Relaxed structures from a DFT study of Co substituting for Si at the coincidence interface of B20 CoSi(001) with Ti-terminated TiN(111)

They can include metastable forms and reference structures, such as a clean host or a free molecule. Learned potentials proposed many of the starting structures, and made any amorphous part.

A periodic cell (Co73N45Si71Ti60, net moment 6 μB), relaxed in r2SCAN with the first 54 atoms held:
249
Lattice="8.7644 0 0 -4.3822 13.1466 0 -0.7296 0.1152 23.0593" pbc="T T T"
N 1.45 0.997 18.618
N 7.294 0.954 18.637
N 2.917 3.534 18.581
N 0.014 3.611 18.566
N 5.823 3.569 18.634
N -1.472 6.168 18.585
N 1.44 6.208 18.599
N 4.365 6.162 18.616
N 4.38 0.949 18.683
N -2.945 8.817 18.679
N -0.006 8.824 18.674
N 2.901 8.774 18.662
N -1.475 11.44 18.699
N -4.361 11.509 18.673
N 1.457 11.472 18.734
Ti 2.895 5.268 19.647
Ti -1.435 2.768 19.661
Ti -1.472 7.897 19.737
Ti 2.973 10.552 19.706
Ti 0.004 0.122 19.779
Ti 2.877 0.099 19.753
Ti 4.371 2.693 19.843
Ti 1.453 2.789 19.82
Ti 5.835 5.296 19.815
Ti -0.015 5.352 19.8
Ti 4.337 7.865 19.83
Ti -2.953 10.542 19.849
Ti 1.444 7.903 19.906
Ti -0.01 10.596 19.942
Ti 1.472 13.241 19.915
Co -0.924 4.048 21.729
Co 3.558 4.154 21.725
Si 2.731 1.835 21.796
Si -1.687 6.347 21.818
Si 2.69 6.474 21.803
Si 6.923 1.785 21.872
Co -0.784 8.612 21.863
Co 3.519 8.699 21.856
Co -0.718 12.825 21.891
Co 3.406 12.785 21.879
Si -1.666 10.73 22
Si 2.469 10.727 22.034
Si 1.313 4.169 22.196
Si -3.056 12.839 22.184
Si 5.69 4.057 22.405
Si -3.041 8.518 22.393
Co 0.435 1.923 22.494
Co 0.453 6.366 22.608
Co 4.849 6.366 22.59
Si 1.326 8.508 22.609
Co 4.795 1.92 22.721
Co -3.926 10.729 22.677
Si 1.307 12.811 22.71
Co 0.402 10.696 22.89
Co -1.051 5.268 0.847
Co 3.324 5.27 0.808
Co 3.289 0.847 0.853
Co 7.748 0.888 0.948
Si -0.147 3.116 0.878
Si 4.186 3.136 0.882
Si -0.163 7.507 0.945
Si 4.238 7.525 0.93
Co -1.081 9.628 0.973
Co 3.343 9.655 1.018
Si -0.194 11.897 1.047
Si 4.238 11.878 1.018
Si 1.193 0.933 1.708
Si 1.203 5.304 1.675
Si 5.573 5.306 1.675
Si 5.564 0.94 1.783
Co 2.076 3.058 1.752
Co 6.469 3.072 1.783
Co -2.309 7.444 1.8
Co 2.087 7.448 1.814
Si -3.193 9.695 1.78
Si 1.196 9.684 1.866
Co -2.313 11.83 1.865
Co 2.082 11.846 1.909
Co -0.121 4.003 3.034
Co 4.245 4.002 3.029
Si 3.367 1.765 3.121
Si 7.773 1.772 3.14
Si -0.997 6.13 3.106
Si 3.391 6.133 3.1
Co -0.142 8.362 3.11
Co 4.257 8.373 3.109
Co -0.146 12.783 3.134
Co 4.27 12.778 3.13
Si -1.007 10.52 3.197
Si 3.397 10.532 3.208
Si 2.012 3.957 3.905
Si 6.398 3.96 3.91
Co 1.148 1.817 3.996
Co 5.519 1.817 3.999
Co 1.139 6.195 3.972
Co 5.523 6.195 3.974
Si -2.364 8.332 3.965
Si 2.019 8.333 3.971
Si -2.375 12.725 3.994
Si 2.007 12.728 4.005
Co -3.234 10.578 4.052
Co 1.132 10.582 4.058
Co 3.328 5.284 5.24
Co 3.328 0.903 5.296
Co 7.713 0.905 5.291
Si -0.183 3.141 5.296
Si 4.196 3.14 5.285
Co -1.052 5.285 5.25
Si -0.183 7.52 5.337
Si 4.216 7.532 5.329
Co -1.062 9.66 5.333
Co 3.33 9.669 5.328
Si -0.187 11.905 5.383
Si 4.207 11.912 5.372
Si 1.182 5.335 6.097
Si 5.587 5.335 6.095
Si 1.183 0.962 6.163
Si 5.579 0.955 6.155
Co 2.05 3.083 6.166
Co 6.46 3.085 6.165
Co -2.316 7.506 6.23
Co 2.044 7.491 6.192
Si -3.183 9.739 6.204
Si 1.189 9.731 6.188
Co -2.321 11.868 6.264
Co 2.06 11.862 6.263
Co -0.122 4.03 7.424
Co 4.275 4.014 7.39
Si 3.391 6.175 7.434
Si 3.373 1.777 7.513
Si -1.013 6.163 7.528
Co -0.127 8.434 7.502
Co 4.28 8.425 7.495
Co -0.086 12.791 7.508
Co 4.264 12.821 7.491
Si 7.767 1.785 7.597
Si -1.021 10.56 7.637
Si 3.401 10.579 7.591
Si 1.993 3.955 8.26
Si 6.429 3.98 8.284
Co 1.098 6.223 8.325
Co 5.524 6.208 8.291
Si 2.003 8.319 8.339
Co 5.555 1.828 8.355
Si -2.409 12.743 8.41
Si 2.072 12.757 8.421
Co 1.093 1.859 8.459
Si -2.376 8.367 8.459
Co -3.257 10.622 8.469
Co 1.118 10.615 8.453
Co 3.327 5.277 9.467
Co 3.356 0.905 9.627
Co 3.28 9.609 9.644
Si 4.231 3.162 9.665
Co -0.993 5.226 9.669
Si 4.267 7.51 9.789
Co -0.975 9.617 9.79
Co 7.76 0.89 9.887
Si -0.121 7.436 10
Si -0.122 11.927 9.985
Si -0.127 3.127 10.244
Si 5.385 5.238 10.334
Si 1.268 5.234 10.367
Si 4.307 11.555 10.375
Si 5.477 1.046 10.498
Co 2.203 3.139 10.475
Co 6.332 3.191 10.485
Co 2.144 7.342 10.495
Si 1.227 9.595 10.55
Si 1.294 0.965 10.575
Co -2.302 7.22 10.551
Co -3.269 9.422 10.638
Co -2.235 11.839 10.602
Co 2.039 11.887 10.607
Ti 2.907 5.313 12.433
Ti 2.914 0.07 12.524
Ti 4.389 2.672 12.457
Ti -0.037 5.36 12.504
Ti 4.366 7.975 12.501
Ti -0.013 10.618 12.541
Ti -4.385 13.126 12.529
Ti 7.306 2.644 12.594
Ti 1.417 2.662 12.618
Ti -1.485 8.027 12.562
Ti 1.446 8.016 12.628
Ti -2.954 10.604 12.611
Ti 2.923 10.556 12.558
Ti 5.895 5.347 12.669
Ti 1.487 13.146 12.691
N 4.379 4.438 13.638
N -0.013 1.772 13.743
N 2.924 1.814 13.682
N 5.833 1.805 13.732
N -1.443 4.403 13.698
N 1.446 4.471 13.671
N -0.02 7.085 13.694
N 2.909 7.08 13.69
N 5.827 7.128 13.718
N -1.478 9.749 13.731
N -0.015 12.343 13.728
N 1.452 9.745 13.783
N 4.367 9.697 13.756
N 2.933 12.296 13.785
N -2.918 12.361 13.759
Ti 1.459 0.948 14.937
Ti 4.367 0.948 14.946
Ti 5.825 3.548 14.896
Ti -0.019 3.588 14.931
Ti 2.935 3.58 14.862
Ti -1.47 6.201 14.915
Ti 1.456 6.198 14.874
Ti 4.356 6.191 14.887
Ti -2.929 8.834 14.943
Ti -0.018 8.834 14.944
Ti 2.916 8.822 14.948
Ti -1.447 11.467 14.95
Ti 7.313 0.929 14.959
Ti 1.44 11.438 14.962
Ti 4.368 11.459 14.969
N 2.915 5.327 16.132
N 1.465 2.701 16.157
N 4.372 2.695 16.155
N 7.291 2.695 16.161
N -0.007 5.338 16.152
N 5.827 5.329 16.151
N -1.474 7.957 16.186
N 1.445 7.962 16.19
N 4.37 7.952 16.177
N -2.925 10.581 16.215
N -0.014 10.58 16.223
N 2.912 10.573 16.213
N -4.385 13.207 16.198
N -1.457 13.204 16.197
N 1.444 13.204 16.212
Ti 0.008 1.821 17.408
Ti 2.915 1.826 17.418
Ti 5.827 1.812 17.422
Ti 1.443 4.438 17.356
Ti 4.392 4.439 17.403
Ti -1.482 4.467 17.406
Ti -0.003 7.08 17.418
Ti 2.904 7.088 17.421
Ti 5.817 7.075 17.427
Ti -2.932 12.322 17.427
Ti -1.466 9.721 17.483
Ti 1.435 9.716 17.484
Ti 4.373 9.706 17.468
Ti 0.006 12.326 17.506
Ti 2.906 12.353 17.472

A periodic cell (Co73N45Si71Ti60, net moment 1.9 μB), relaxed in r2SCAN with the first 54 atoms held:
249
Lattice="8.7644 0 0 -4.3822 13.1466 0 -0.7296 0.1152 23.0593" pbc="T T T"
N 1.45 0.997 18.618
N 7.294 0.954 18.637
N 2.917 3.534 18.581
N 0.014 3.611 18.566
N 5.823 3.569 18.634
N -1.472 6.168 18.585
N 1.44 6.208 18.599
N 4.365 6.162 18.616
N 4.38 0.949 18.683
N -2.945 8.817 18.679
N -0.006 8.824 18.674
N 2.901 8.774 18.662
N -1.475 11.44 18.699
N -4.361 11.509 18.673
N 1.457 11.472 18.734
Ti 2.895 5.268 19.647
Ti -1.435 2.768 19.661
Ti -1.472 7.897 19.737
Ti 2.973 10.552 19.706
Ti 0.004 0.122 19.779
Ti 2.877 0.099 19.753
Ti 4.371 2.693 19.843
Ti 1.453 2.789 19.82
Ti 5.835 5.296 19.815
Ti -0.015 5.352 19.8
Ti 4.337 7.865 19.83
Ti -2.953 10.542 19.849
Ti 1.444 7.903 19.906
Ti -0.01 10.596 19.942
Ti 1.472 13.241 19.915
Co -0.924 4.048 21.729
Co 3.558 4.154 21.725
Si 2.731 1.835 21.796
Si -1.687 6.347 21.818
Si 2.69 6.474 21.803
Si 6.923 1.785 21.872
Co -0.784 8.612 21.863
Co 3.519 8.699 21.856
Co -0.718 12.825 21.891
Co 3.406 12.785 21.879
Si -1.666 10.73 22
Si 2.469 10.727 22.034
Si 1.313 4.169 22.196
Si -3.056 12.839 22.184
Si 5.69 4.057 22.405
Si -3.041 8.518 22.393
Co 0.435 1.923 22.494
Co 0.453 6.366 22.608
Co 4.849 6.366 22.59
Si 1.326 8.508 22.609
Co 4.795 1.92 22.721
Co -3.926 10.729 22.677
Si 1.307 12.811 22.71
Co 0.402 10.696 22.89
Co -1.053 5.257 0.846
Co 3.32 5.258 0.807
Co 3.287 0.837 0.853
Co 7.745 0.878 0.949
Si -0.149 3.104 0.879
Si 4.181 3.124 0.883
Si -0.165 7.496 0.945
Si 4.235 7.513 0.93
Co -1.082 9.616 0.972
Co 3.341 9.645 1.018
Si -0.197 11.886 1.048
Si 4.237 11.867 1.019
Si 1.19 0.913 1.71
Si 1.199 5.285 1.676
Si 5.57 5.287 1.676
Si 5.559 0.923 1.786
Co 2.073 3.037 1.757
Co 6.468 3.052 1.785
Co -2.308 7.423 1.801
Co 2.086 7.428 1.813
Si -3.195 9.678 1.781
Si 1.193 9.666 1.866
Co -2.314 11.812 1.867
Co 2.083 11.828 1.91
Co -0.123 3.976 3.038
Co 4.243 3.975 3.031
Si 3.363 1.738 3.126
Si 7.767 1.745 3.149
Si -1 6.102 3.11
Si 3.385 6.104 3.103
Co -0.145 8.338 3.111
Co 4.255 8.345 3.107
Co -0.147 12.755 3.137
Co 4.264 12.754 3.134
Si -1.011 10.495 3.2
Si 3.392 10.504 3.213
Si 2.006 3.921 3.911
Si 6.393 3.922 3.917
Co 1.142 1.78 4.005
Co 5.516 1.78 4.006
Co 1.136 6.159 3.977
Co 5.518 6.155 3.974
Si -2.369 8.3 3.967
Si 2.015 8.298 3.975
Si -2.382 12.688 3.999
Si 2.006 12.693 4.013
Co -3.241 10.545 4.054
Co 1.132 10.547 4.063
Co 3.324 5.237 5.242
Co 3.321 0.861 5.293
Co 7.716 0.864 5.3
Si -0.186 3.097 5.307
Si 4.194 3.096 5.291
Co -1.052 5.237 5.252
Si -0.184 7.481 5.336
Si 4.206 7.486 5.327
Co -1.064 9.627 5.331
Co 3.325 9.624 5.328
Si -0.192 11.863 5.385
Si 4.199 11.867 5.386
Si 1.179 5.29 6.113
Si 5.585 5.282 6.097
Si 1.175 0.905 6.175
Si 5.576 0.898 6.16
Co 2.052 3.044 6.167
Co 6.457 3.031 6.178
Co -2.323 7.442 6.197
Co 2.039 7.447 6.195
Si -3.195 9.681 6.199
Si 1.185 9.682 6.195
Co -2.336 11.809 6.267
Co 2.062 11.808 6.257
Co -0.135 3.973 7.435
Co 4.282 3.965 7.397
Si 3.372 6.119 7.431
Si 3.364 1.716 7.511
Si -1.022 6.104 7.522
Co -0.13 8.369 7.499
Co 4.26 8.361 7.486
Co -0.111 12.733 7.51
Co 4.25 12.745 7.53
Si 7.778 1.745 7.632
Si -1.018 10.503 7.623
Si 3.377 10.501 7.624
Si 1.95 3.879 8.292
Si 6.46 3.91 8.322
Co 5.514 6.145 8.292
Co 1.077 6.169 8.348
Co 1.142 1.774 8.401
Co 5.545 1.769 8.35
Si -2.362 8.276 8.374
Si 2.006 8.277 8.365
Si -2.415 12.669 8.416
Si 2.032 12.678 8.412
Co -3.269 10.533 8.493
Co 1.119 10.526 8.459
Co 3.304 5.222 9.453
Co 3.316 0.827 9.628
Si 4.241 3.107 9.636
Co -1.05 5.245 9.723
Co 3.341 9.534 9.746
Co 7.708 0.788 9.837
Si 4.212 7.401 9.759
Co -1.018 9.541 9.756
Si -0.14 7.406 10
Si -0.178 11.858 9.963
Si 4.217 11.733 10.176
Co -0.127 3.131 10.348
Si 5.343 5.193 10.348
Si 1.248 5.094 10.37
Si 5.431 0.967 10.48
Co 2.298 3.06 10.502
Co 6.269 3.119 10.508
Co -2.365 7.239 10.512
Co 2.096 7.255 10.508
Si 1.223 1.028 10.555
Si -3.185 9.452 10.559
Si 1.214 9.557 10.554
Co -2.306 11.761 10.631
Co 1.973 11.841 10.622
Ti 4.398 2.701 12.437
Ti 2.923 5.334 12.426
Ti 2.905 0.098 12.497
Ti -0.034 5.378 12.496
Ti 4.364 8.025 12.464
Ti -1.504 8.059 12.534
Ti -0.009 10.634 12.549
Ti -4.393 13.15 12.518
Ti 1.435 2.704 12.614
Ti 7.322 2.681 12.593
Ti 1.45 8.025 12.635
Ti 2.904 10.578 12.568
Ti 5.896 5.378 12.66
Ti -2.947 10.662 12.711
Ti 1.488 13.168 12.696
N 4.385 4.458 13.638
N -0.009 1.79 13.737
N 2.928 1.829 13.68
N 5.836 1.83 13.725
N -1.444 4.428 13.695
N 1.457 4.492 13.665
N -0.024 7.116 13.687
N 2.919 7.104 13.691
N 5.827 7.155 13.705
N -1.478 9.765 13.74
N -0.018 12.367 13.72
N 4.36 9.721 13.763
N 1.45 9.761 13.78
N 2.932 12.318 13.785
N -2.924 12.398 13.769
Ti 1.453 0.953 14.935
Ti 4.366 0.963 14.938
Ti -0.013 3.606 14.922
Ti 2.94 3.602 14.865
Ti 5.829 3.568 14.895
Ti -1.462 6.215 14.902
Ti 1.459 6.205 14.867
Ti 4.359 6.21 14.877
Ti -2.935 8.845 14.947
Ti 2.917 8.841 14.947
Ti -0.027 8.86 14.942
Ti 7.315 0.945 14.955
Ti -1.441 11.488 14.957
Ti 1.438 11.458 14.965
Ti 4.358 11.487 14.989
N 2.917 5.34 16.13
N 5.829 5.342 16.147
N -0.006 5.351 16.148
N 1.468 2.715 16.156
N 4.375 2.705 16.151
N 7.293 2.707 16.159
N -1.475 7.966 16.184
N 1.444 7.971 16.187
N 4.37 7.961 16.177
N -2.925 10.592 16.22
N -0.012 10.59 16.227
N 2.909 10.581 16.216
N -4.385 13.222 16.201
N -1.456 13.219 16.198
N 1.443 13.216 16.211
Ti 0.008 1.827 17.405
Ti 2.918 1.831 17.417
Ti 5.826 1.817 17.421
Ti 1.443 4.446 17.356
Ti 4.393 4.443 17.401
Ti -1.481 4.471 17.403
Ti -0.003 7.085 17.417
Ti 2.906 7.091 17.418
Ti 5.818 7.079 17.425
Ti -2.932 12.329 17.43
Ti -1.466 9.726 17.485
Ti 1.436 9.721 17.486
Ti 4.373 9.709 17.469
Ti 0.006 12.33 17.506
Ti 2.907 12.358 17.469

A periodic cell (Co73N45Si71Ti60, net moment 2.7 μB), relaxed in r2SCAN with the first 54 atoms held:
249
Lattice="8.7644 0 0 -4.3822 13.1466 0 -0.7296 0.1152 23.0593" pbc="T T T"
N 1.45 0.997 18.618
N 7.294 0.954 18.637
N 2.917 3.534 18.581
N 0.014 3.611 18.566
N 5.823 3.569 18.634
N -1.472 6.168 18.585
N 1.44 6.208 18.599
N 4.365 6.162 18.616
N 4.38 0.949 18.683
N -2.945 8.817 18.679
N -0.006 8.824 18.674
N 2.901 8.774 18.662
N -1.475 11.44 18.699
N -4.361 11.509 18.673
N 1.457 11.472 18.734
Ti 2.895 5.268 19.647
Ti -1.435 2.768 19.661
Ti -1.472 7.897 19.737
Ti 2.973 10.552 19.706
Ti 0.004 0.122 19.779
Ti 2.877 0.099 19.753
Ti 4.371 2.693 19.843
Ti 1.453 2.789 19.82
Ti 5.835 5.296 19.815
Ti -0.015 5.352 19.8
Ti 4.337 7.865 19.83
Ti -2.953 10.542 19.849
Ti 1.444 7.903 19.906
Ti -0.01 10.596 19.942
Ti 1.472 13.241 19.915
Co -0.924 4.048 21.729
Co 3.558 4.154 21.725
Si 2.731 1.835 21.796
Si -1.687 6.347 21.818
Si 2.69 6.474 21.803
Si 6.923 1.785 21.872
Co -0.784 8.612 21.863
Co 3.519 8.699 21.856
Co -0.718 12.825 21.891
Co 3.406 12.785 21.879
Si -1.666 10.73 22
Si 2.469 10.727 22.034
Si 1.313 4.169 22.196
Si -3.056 12.839 22.184
Si 5.69 4.057 22.405
Si -3.041 8.518 22.393
Co 0.435 1.923 22.494
Co 0.453 6.366 22.608
Co 4.849 6.366 22.59
Si 1.326 8.508 22.609
Co 4.795 1.92 22.721
Co -3.926 10.729 22.677
Si 1.307 12.811 22.71
Co 0.402 10.696 22.89
Co -1.049 5.259 0.846
Co 3.325 5.26 0.807
Co 3.29 0.838 0.854
Co 7.751 0.879 0.949
Si -0.145 3.106 0.879
Si 4.185 3.126 0.884
Si -0.159 7.499 0.944
Si 4.239 7.515 0.93
Co -1.078 9.62 0.972
Co 3.347 9.648 1.018
Si 4.24 11.87 1.02
Si -0.191 11.889 1.05
Si 1.195 0.919 1.711
Si 1.205 5.289 1.675
Si 5.574 5.29 1.675
Si 5.565 0.926 1.786
Co 2.077 3.041 1.757
Co 6.472 3.055 1.785
Co -2.302 7.427 1.799
Co 2.091 7.432 1.813
Si -3.19 9.682 1.78
Si 1.2 9.671 1.866
Co -2.309 11.815 1.87
Co 2.087 11.832 1.912
Co -0.114 3.98 3.036
Co 4.247 3.98 3.031
Si 3.369 1.743 3.127
Si 7.776 1.749 3.146
Si -0.99 6.107 3.106
Si 3.393 6.111 3.101
Co -0.134 8.343 3.109
Co 4.265 8.351 3.107
Co -0.14 12.761 3.141
Co 4.277 12.757 3.136
Si -0.999 10.501 3.2
Si 3.402 10.511 3.212
Si 2.013 3.927 3.915
Si 6.401 3.929 3.91
Co 1.154 1.788 4.006
Co 5.52 1.787 4.006
Co 1.146 6.165 3.974
Co 5.527 6.164 3.969
Si -2.357 8.307 3.963
Si 2.028 8.306 3.974
Si -2.371 12.698 4.003
Si 2.015 12.699 4.013
Co -3.227 10.554 4.055
Co 1.142 10.556 4.065
Co -1.041 5.245 5.246
Co 3.328 5.249 5.241
Co 3.327 0.874 5.301
Co 7.729 0.869 5.297
Si -0.171 3.107 5.301
Si 4.192 3.106 5.292
Si -0.166 7.49 5.328
Si 4.22 7.493 5.327
Co -1.053 9.633 5.331
Co 3.344 9.634 5.327
Si -0.179 11.873 5.392
Si 4.216 11.875 5.389
Si 1.192 5.307 6.116
Si 5.59 5.292 6.086
Si 1.185 0.922 6.182
Si 5.582 0.905 6.155
Co 6.466 3.041 6.152
Co 2.053 3.057 6.196
Co -2.301 7.453 6.191
Co 2.059 7.457 6.195
Si -3.176 9.693 6.201
Si 1.209 9.697 6.194
Co -2.32 11.82 6.272
Co 2.083 11.82 6.265
Co -0.127 3.988 7.423
Co 4.272 3.986 7.394
Si 3.369 1.739 7.527
Si -0.99 6.125 7.509
Si 3.377 6.128 7.452
Co -0.103 8.384 7.477
Co 4.289 8.372 7.482
Co -0.099 12.747 7.514
Co 4.275 12.759 7.537
Si 7.777 1.738 7.588
Si -0.995 10.509 7.634
Si 3.406 10.513 7.624
Co 5.564 1.767 8.343
Si 6.418 3.913 8.261
Si 1.946 3.96 8.331
Co 5.526 6.161 8.274
Co 1.105 1.819 8.444
Co 1.11 6.196 8.354
Si -2.319 8.281 8.369
Si 2.033 8.297 8.366
Si -2.387 12.676 8.418
Si 2.057 12.698 8.419
Co -3.237 10.539 8.498
Co 1.143 10.537 8.459
Co 3.357 5.232 9.497
Co 3.336 0.844 9.633
Si 4.251 3.11 9.636
Co -1.086 5.183 9.613
Co 3.397 9.554 9.741
Co 7.764 0.857 9.848
Si 4.281 7.419 9.752
Co -0.959 9.505 9.767
Si -0.144 11.857 9.961
Si -0.057 7.284 10.132
Si -0.11 3.153 10.242
Si 4.252 11.742 10.183
Si 5.415 5.186 10.327
Si 5.463 0.976 10.477
Co 2.254 3.058 10.473
Co 6.34 3.109 10.484
Co 1.191 5.118 10.54
Co -2.306 7.218 10.504
Co 2.209 7.306 10.501
Si 1.266 9.561 10.548
Si 1.282 0.94 10.569
Si -3.125 9.441 10.561
Co -2.266 11.753 10.633
Co 2.01 11.872 10.62
Ti 4.388 2.678 12.436
Ti 2.909 5.365 12.418
Ti 2.91 0.09 12.521
Ti -0.021 5.362 12.473
Ti 4.368 8.022 12.453
Ti -1.501 8.052 12.542
Ti -0.007 10.626 12.54
Ti -4.393 13.144 12.531
Ti 1.406 2.709 12.603
Ti 7.303 2.663 12.595
Ti 1.436 8.011 12.622
Ti 2.905 10.577 12.57
Ti 5.883 5.37 12.665
Ti -2.945 10.657 12.712
Ti 1.484 13.158 12.7
N 4.373 4.452 13.627
N -0.013 1.784 13.74
N 2.918 1.835 13.674
N 5.83 1.821 13.725
N -1.45 4.423 13.689
N 1.452 4.49 13.679
N -0.032 7.101 13.693
N 2.914 7.105 13.693
N 5.824 7.151 13.705
N -1.477 9.763 13.743
N -0.019 12.357 13.725
N 4.359 9.716 13.759
N 1.449 9.753 13.777
N 2.929 12.311 13.789
N -2.925 12.394 13.774
Ti 1.456 0.958 14.931
Ti 4.364 0.963 14.945
Ti -0.027 3.593 14.925
Ti 2.94 3.593 14.858
Ti 5.82 3.56 14.893
Ti -1.47 6.207 14.903
Ti 1.452 6.205 14.867
Ti 4.357 6.209 14.877
Ti -2.937 8.839 14.946
Ti 2.913 8.836 14.938
Ti -0.024 8.857 14.942
Ti 7.308 0.94 14.957
Ti -1.444 11.482 14.961
Ti 1.436 11.452 14.965
Ti 4.359 11.483 14.993
N -0.01 5.347 16.148
N 2.914 5.337 16.127
N 5.825 5.339 16.146
N 1.465 2.713 16.154
N 4.37 2.703 16.154
N 7.289 2.704 16.16
N -1.476 7.962 16.183
N 1.443 7.968 16.186
N 4.368 7.958 16.176
N -2.926 10.589 16.221
N -0.013 10.587 16.227
N 2.908 10.578 16.215
N -4.387 13.222 16.202
N -1.459 13.217 16.199
N 1.441 13.213 16.212
Ti 0.007 1.824 17.405
Ti 2.915 1.832 17.417
Ti 5.825 1.818 17.419
Ti 1.441 4.445 17.354
Ti 4.391 4.442 17.4
Ti -1.483 4.47 17.404
Ti -0.004 7.084 17.417
Ti 2.905 7.091 17.418
Ti 5.818 7.078 17.425
Ti -2.933 12.328 17.432
Ti -1.467 9.724 17.485
Ti 1.436 9.718 17.485
Ti 4.373 9.707 17.468
Ti 0.006 12.33 17.506
Ti 2.905 12.356 17.472
